Relaxed structures: amorphous As47Ge11.5Se41.5

A learned potential made each cell by melting and quenching, and set its density. DFT then relaxed only the atoms.

A cell of the glass (As38Ge9Se33), relaxed in r2SCAN-D3:
80
Lattice="13.2873 0 0 0 13.2873 0 0 0 13.2873" pbc="T T T"
As 12.19 6.498 0.079
As 4.985 0.579 0.202
As 0.679 10.069 0.426
As 5.639 11.461 0.709
Se 0.873 7.699 0.751
Se 0.106 4.517 0.87
Se 10.543 11.899 0.854
Ge 6.046 5.287 1.121
Ge 12.548 12.824 1.669
Se 6.741 7.273 2.151
Ge 5.921 1.353 2.331
Se 2.283 2.359 2.291
Se 8.225 0.83 2.669
Se 9.775 4.966 2.703
As 0.186 10.825 2.722
Se 11.966 1.363 3.017
As 0.316 5.593 3.045
Se 5.712 3.713 3.052
As 2.784 6.006 3.309
Se 2.339 11.636 3.334
As 10.373 7.17 3.358
Se 7.355 10.427 3.787
As 8.127 6.255 3.871
As 3.407 3.698 3.958
As 0.769 1.743 4.131
Se 5.055 0.289 4.299
Ge 7.27 12.732 4.361
Se 13.168 3.931 4.741
As 0.904 8.622 4.726
Se 11.006 10.466 4.884
Se 4.116 8.694 5.367
As 2.395 10.413 5.499
Se 11.183 6.592 5.567
As 2.497 6.915 5.678
Ge 8.772 10.41 5.686
Se 8.09 2.903 5.878
Ge 12.125 8.709 6.033
Se 5.519 5.501 6.33
Se 8.265 12.606 6.51
As 5.837 3.188 6.821
Se 8.187 8.5 6.929
Se 2.095 3.516 7.071
As 11.361 2.142 7.538
As 8.921 4.491 7.473
Se 0.931 0.031 7.946
As 11.863 13.064 8.173
As 0.676 4.988 8.289
As 6.612 4.92 8.392
Se 12.001 8.992 8.397
As 4.206 10.858 8.654
Ge 9.622 8.855 8.788
As 9.391 2.62 9.011
Se 2.167 9.694 9.044
As 3.322 2.828 9.07
As 12.787 3.048 9.308
Se 3.761 6.36 9.548
As 11.054 5.913 9.6
As 5.781 9.245 9.64
Se 9.381 11.015 9.67
Ge 1.47 1.302 10.011
As 6.262 13.219 10.085
As 2.231 4.653 10.285
Se 9.091 7.125 10.337
Se 11.463 0.209 10.526
As 3.952 12.493 10.472
Ge 7.186 11.017 10.59
As 10.851 3.739 10.718
As 2.628 8.071 10.774
Se 12.816 6.69 11.036
As 6.4 3.298 11.41
As 13.15 12.038 11.391
As 4.692 8.853 11.79
As 7.011 1.012 12.157
As 4.166 3.238 12.391
As 3.783 11.012 12.475
As 11.718 10.429 12.67
Se 7.627 10.651 12.888
Se 0.617 0.248 13.109
Se 7.786 4.258 13.201
Se 4.081 5.487 13.186

A cell of the glass (As38Ge9Se34), relaxed in r2SCAN-D3:
81
Lattice="13.3492 0 0 0 13.3492 0 0 0 13.3492" pbc="T T T"
As 2.088 3.933 0.288
Se 4.835 5.794 0.396
Se 8.804 12.672 0.47
Ge 8.46 5.252 0.756
As 1.202 7.241 1.395
Se 0.415 9.514 1.423
As 0.875 2.065 1.514
As 7.905 7.608 1.455
As 11.764 2.741 1.622
Se 12.654 5.722 1.601
As 3.955 4.124 1.95
Se 10.114 8.305 2.231
As 6.333 10.454 2.211
As 2.766 11.91 2.154
As 4.308 0.45 2.409
As 4.011 9.821 2.689
As 9.133 4.47 3.094
As 6.393 12.698 3.14
Se 11.1 1.167 3.289
As 8.806 2.001 3.256
As 9.728 10.448 3.409
Se 6.754 4.496 3.63
Se 3.764 5.939 3.634
Se 1.423 2.887 3.694
Ge 0.237 5.007 3.677
As 1.682 7.003 3.828
As 7.524 10.08 4.468
Se 3.996 0.893 4.761
Se 7.959 7.766 4.826
Se 1.629 10.733 5.008
As 3.992 10.224 5.138
As 11.915 4.551 5.429
As 5.385 12.353 5.371
Se 8.518 1.936 5.691
Se 11.666 6.955 5.721
As 10.775 9.97 5.785
Ge 7.033 3.805 5.893
Se 11.913 12.121 6.212
Se 0.445 4.159 6.949
As 6.851 7.248 6.886
Se 4.913 3.672 6.977
Ge 0.786 11.684 6.993
Se 8.342 5.355 7.114
Se 1.818 7.573 7.076
As 8.983 10.729 7.263
As 1.826 0.513 7.426
Ge 12.881 7.259 7.751
As 13.054 1.432 8.253
As 7.887 9.01 8.404
Se 5.478 0.335 8.502
Se 12.823 5.139 8.841
Se 4.438 9.902 8.851
As 5.7 2.648 9.037
Ge 2.357 8.794 8.991
As 11.655 9.038 9.077
Se 9.691 7.364 9.238
Se 0.697 10.542 9.225
As 3.241 0.239 9.541
As 3.29 2.693 9.93
As 0.598 1.124 10.336
Se 2.319 7.171 10.719
Se 9.852 11.527 10.721
Ge 4.804 9.645 11.235
Se 9.561 1.921 11.419
Se 6.456 7.881 11.403
Se 12.156 8.461 11.413
As 8.291 13.225 11.517
Se 13.014 2.908 11.622
Ge 9.956 7.528 11.641
As 3.492 2.159 12.397
Se 10.186 5.309 12.435
Se 5.193 11.626 12.443
As 3.112 8.494 12.54
As 6.537 4.635 12.557
As 1.341 10.194 12.601
As 8.179 8.88 12.734
Ge 11.451 1.562 12.822
Se 5.81 2.357 13.012
As 10.591 11.243 13.023
Se 12.482 12.767 13.032
As 2.866 12.139 13.078

A cell of the glass (As38Ge10Se34), relaxed in r2SCAN-D3:
82
Lattice="13.3991 0 0 0 13.3991 0 0 0 13.3991" pbc="T T T"
As 12.267 1.984 0.315
As 11.928 4.398 0.477
As 4.408 13.346 0.898
Se 9.564 0.001 1.13
Ge 1.124 1.505 1.119
Se 0.333 8.143 1.483
Se 2.576 3.323 1.575
Ge 12.998 10.368 1.643
Se 9.469 8.432 1.998
Se 1.662 11.467 2.047
As 9.49 3.579 2.189
As 10.93 1.512 2.37
As 4.255 1.913 2.441
Se 5.005 8.314 2.461
Se 12.817 4.835 2.677
As 6.89 5.369 2.838
As 4.439 5.99 2.97
As 0.821 0.073 3.095
As 7.279 2.957 3.38
Se 11.646 10.972 3.552
Ge 9.64 6.847 3.746
As 10.805 4.653 3.953
As 2.994 0.535 4.073
As 4.518 9.787 4.269
Se 7.468 13.069 4.368
Se 7.56 6.475 4.843
As 12.593 9.2 4.828
Se 4.136 6.121 5.321
As 2.251 2.503 5.387
As 2.916 8.177 5.372
As 8.073 11.006 5.382
Se 13.29 2.005 5.622
Se 10.414 8.36 5.64
Se 6.914 3.228 5.769
Se 1.487 11.529 5.999
Se 6.089 9.779 6.07
Ge 6.75 0.915 6.283
Se 12.945 5.859 6.446
As 4.611 13.205 6.817
As 13.138 10.238 7.026
As 11.589 12.141 7.107
As 10.737 6.419 7.173
Ge 12.696 3.596 7.287
Se 10.384 3.112 7.407
As 3.023 1.547 7.548
Se 3.116 8.572 7.707
As 8.007 11.463 7.92
Ge 1.627 12.952 7.946
Se 8.295 0.448 8.012
As 5.106 7.503 8.622
Se 10.21 10.851 8.619
Se 12.866 13.128 8.905
As 5.023 12.611 9.184
Se 0.504 3.277 9.286
As 0.21 7.323 9.292
Se 5.604 3.217 9.422
As 11.098 7.555 9.382
As 9.464 3.638 9.58
Se 2.823 11.756 9.624
Se 3.405 5.993 10.044
Se 5.615 9.349 9.99
As 7.958 8.886 10.077
Ge 4.61 1.313 10.441
Ge 13.159 5.235 10.497
As 10.722 5.456 10.724
Se 6.994 6.055 10.852
Se 10.56 2.067 11.105
As 1.053 8.738 11.132
As 5.07 4.608 11.277
Se 2.543 1.937 11.401
Se 7.527 12.779 11.731
As 2.747 7.185 12.018
Ge 5.801 0.871 12.518
As 7.915 9.147 12.509
Ge 8.866 1.141 12.557
Se 0.707 5.331 12.712
As 12.609 8.178 12.726
As 2.328 0.047 12.924
Se 11.907 10.568 12.985
As 6.822 6.997 13.065
Se 7.181 2.734 13.158
As 9.284 7.226 13.303

A cell of the glass (As38Ge9Se33), relaxed in r2SCAN-D3:
80
Lattice="13.2873 0 0 0 13.2873 0 0 0 13.2873" pbc="T T T"
As 10.379 7.655 0.165
As 4.357 12.315 0.633
Se 9.304 5.572 0.79
Se 11.275 0.991 0.921
Ge 13.102 2.543 0.94
Se 8.578 9.04 1.099
As 6.75 12.38 1.161
As 3.531 2.187 1.268
Se 5.764 4.58 1.345
Se 3.782 8.154 1.298
Se 0.021 9.431 1.417
As 3.392 4.452 1.757
Se 1.472 1.237 2.019
Se 12.861 4.529 2.254
As 10.412 10.95 2.391
Ge 2.028 9.1 2.648
Ge 10.526 4.795 2.67
Se 6.445 10.768 2.918
As 11.573 8.822 3.015
Se 9.44 2.723 3.115
Se 2.851 11.201 3.329
Se 12.085 12.141 4.023
As 6.021 2.837 4.148
As 8.532 10.729 4.129
As 3.889 4.094 4.531
Se 1.559 7.729 4.512
Se 4.981 0.734 4.702
As 6.691 6.316 4.886
As 10.644 5.627 4.984
Ge 1.287 11.788 5.027
Se 8.564 12.97 4.988
Se 5.568 8.416 5.127
As 11.83 9.991 5.203
As 2.911 1.916 5.266
As 8.927 7.339 5.322
Ge 9.361 3.542 5.389
As 12.648 1.89 5.788
As 0.834 9.449 6.002
Se 0.532 4.013 6.111
As 7.103 3.124 6.355
As 5.396 11.289 6.669
Se 10.546 2.179 6.935
As 3.921 4.985 6.875
As 6.343 5.346 7.123
As 7.643 12.374 7.141
Se 9.099 10.498 7.341
As 5.535 8.96 7.488
As 3.663 2.607 7.563
Se 0.386 0.958 7.787
As 9.019 6.863 7.763
Se 11.357 7.584 7.782
As 1.334 3.146 8.262
Se 4.255 12.386 8.465
As 7.803 8.934 8.559
As 7.13 1.519 9.818
Se 12.198 10.515 9.932
Ge 11.645 8.193 10.061
Se 3.68 7.197 10.152
As 1.728 8.58 10.172
As 5.954 12.633 10.166
As 10.669 1.278 10.307
Se 3.887 3.609 10.675
Se 11.475 3.436 10.978
As 9.005 11.668 11.073
Se 7.18 4.905 11.155
Se 0.133 7.05 11.164
Se 9.584 7.775 11.166
Se 0.867 0.737 11.467
As 6.009 2.852 11.624
Se 5.913 9.49 11.631
As 8.658 0.822 11.711
Se 4.368 0.161 11.788
As 0.436 3.045 11.864
Se 2.038 10.313 11.854
As 3.544 5.602 11.982
Ge 11.922 0.141 12.068
As 11.217 11.069 12.086
As 5.88 6.136 12.761
Ge 7.596 10.685 12.842
Ge 4.059 9.984 13.054

A cell of the glass (As38Ge9Se34), relaxed in r2SCAN-D3:
81
Lattice="13.3492 0 0 0 13.3492 0 0 0 13.3492" pbc="T T T"
Se 7.836 8.136 0.236
As 11.877 12.694 0.4
As 7.981 3.87 0.551
Se 4.562 5.177 0.747
Se 9.563 11.993 0.701
As 12.878 10.447 0.785
Se 11.269 6.236 0.98
Ge 8.853 6.149 1.075
As 8.631 0.773 1.243
As 10.678 2.158 1.785
Se 3.051 8.934 1.88
Se 12.177 0.419 2.511
Se 6.596 3.664 2.532
Se 1.509 3.323 2.922
As 2.444 5.533 2.866
As 6.859 9.591 3.267
As 4.536 12.09 3.257
As 9.119 6.246 3.52
Se 2.223 12.697 3.475
As 8.028 0.724 3.73
As 4.401 9.66 3.699
As 9.888 2.339 4.144
Se 11.302 8.919 4.246
As 9.107 11.9 4.166
As 8.14 4.102 4.291
As 7.098 7.335 4.43
As 0.226 8.216 4.644
As 13.102 5.784 4.67
As 3.189 6.207 5.023
As 1.125 11.364 5.143
Ge 1.734 3.057 5.25
Se 3.826 1.998 5.448
As 7.231 10.803 5.427
Se 5.297 12.279 5.526
Se 10.842 12.121 5.806
Se 13.203 1.647 5.905
As 11.014 5.642 6.062
As 1.458 5.202 6.391
As 10.605 8.065 6.383
Se 5.123 5.26 6.46
Se 8.185 7.96 6.487
As 2.672 9.97 6.562
As 0.731 13.081 6.931
Se 6.728 1.592 7.011
Se 0.62 8.716 7.008
As 4.742 3.117 7.396
Se 10.493 1.868 7.902
Se 8.294 4.698 8.027
As 10.202 12.854 7.975
As 2.886 13.31 8.14
Se 12.016 5.566 8.27
Ge 8.3 2.372 8.567
As 12.488 12.049 8.676
Se 2.652 11.033 8.797
Se 1.439 3.317 9.402
Ge 9.971 5.57 9.445
Ge 1.676 1.043 10.011
Se 9.529 7.794 10.106
Se 12.763 0.329 10.349
Se 4.068 6.216 10.34
Se 6.073 9.368 10.363
As 6.215 13.169 10.488
As 6.303 5.45 10.569
Se 7.993 1.438 10.783
As 7.562 11.146 11.012
Se 13.303 6.391 11.066
Se 10.047 4.1 11.298
Ge 7.422 7.576 11.273
As 2.293 8.871 11.691
Ge 1.802 3.512 11.751
Se 12.099 9.881 11.937
Se 2.811 1.337 12.078
As 0.913 10.895 12.156
Ge 11.931 5.009 12.432
Ge 2.995 5.57 12.398
As 5.93 3.942 12.5
Se 4.066 11.574 12.763
As 6.335 12.358 12.819
As 1.197 7.134 13.027
Se 13.214 3.13 13.086
As 4.281 9.193 13.149

A cell of the glass (As38Ge9Se33), relaxed in r2SCAN-D3:
80
Lattice="13.2873 0 0 0 13.2873 0 0 0 13.2873" pbc="T T T"
As 11.988 0.941 0.006
As 10.884 8.07 0.354
Ge 10.861 3.288 0.603
Se 7.597 9.676 0.567
As 2.441 1.189 0.719
Se 2.712 9.028 0.941
Se 2.893 4.956 1.066
As 10.528 12.554 1.079
As 8.491 0.7 1.217
As 12.854 6.779 1.164
Se 3.836 12.74 1.576
As 0.305 0.832 1.948
Se 5.82 6.951 2.063
As 3.439 2.926 2.305
Ge 2.438 10.883 2.269
Se 11.419 5.289 2.414
Se 0.212 11.796 2.401
As 6.102 9.304 2.498
As 10.68 9.138 2.605
As 3.541 6.589 2.779
Se 7.615 3.617 3.006
Se 7.265 12.835 2.957
As 9.465 2.076 3.063
Se 12.93 8.262 3.229
As 9.113 7.355 3.37
Se 1.77 3.005 4.046
Se 7.714 9.157 4.258
Se 4.734 5.26 4.606
Ge 12.485 6.136 4.621
As 2.928 9.966 4.583
As 8.229 0.692 4.849
Se 4.616 11.608 4.969
Se 4.875 1.72 5.22
As 6.956 2.844 5.22
As 10.353 7.332 5.508
Se 12.177 1.041 5.707
As 3.393 3.606 5.72
As 12.508 10.313 5.714
As 10.946 12.314 5.836
Se 1.431 11.045 6.199
Se 9.313 5.611 6.82
As 6.022 10.727 6.774
Se 1.536 7.129 6.997
Se 4.668 8.802 7.198
Se 12.794 3.959 7.431
As 11.919 8.918 7.703
Se 1.875 0.693 7.848
Ge 12.99 1.607 7.923
Ge 10.321 12.473 8.215
As 8.371 7.229 8.349
As 5.534 12.666 8.342
Se 7.949 2.36 8.412
Ge 1.05 5.373 8.572
Ge 7.942 13.227 8.688
As 0.905 8.702 8.751
Se 10.583 10.313 9.179
As 4.236 2.78 9.301
Se 6.649 5.869 9.438
As 11.318 0.988 9.644
As 4.286 8.73 9.56
As 2.669 1.059 10.102
Se 3.132 10.779 10.082
As 2.68 4.513 10.229
Se 0.106 6.894 10.193
As 6.477 9.727 10.232
As 10.503 4.844 10.435
As 9.778 7.21 10.477
Ge 7.482 2.28 10.723
As 5.238 11.836 10.661
Se 1.14 2.781 10.939
Se 8.109 0.02 11.148
As 12.516 12.801 11.252
Se 5.326 2.914 11.448
Ge 7.572 6.773 11.476
As 9.049 3.639 12.016
As 10.606 11.397 12.085
Se 12.096 4.799 12.305
As 6.083 8.542 12.361
Se 12.286 9.746 12.625
Se 7.726 5.16 13.222
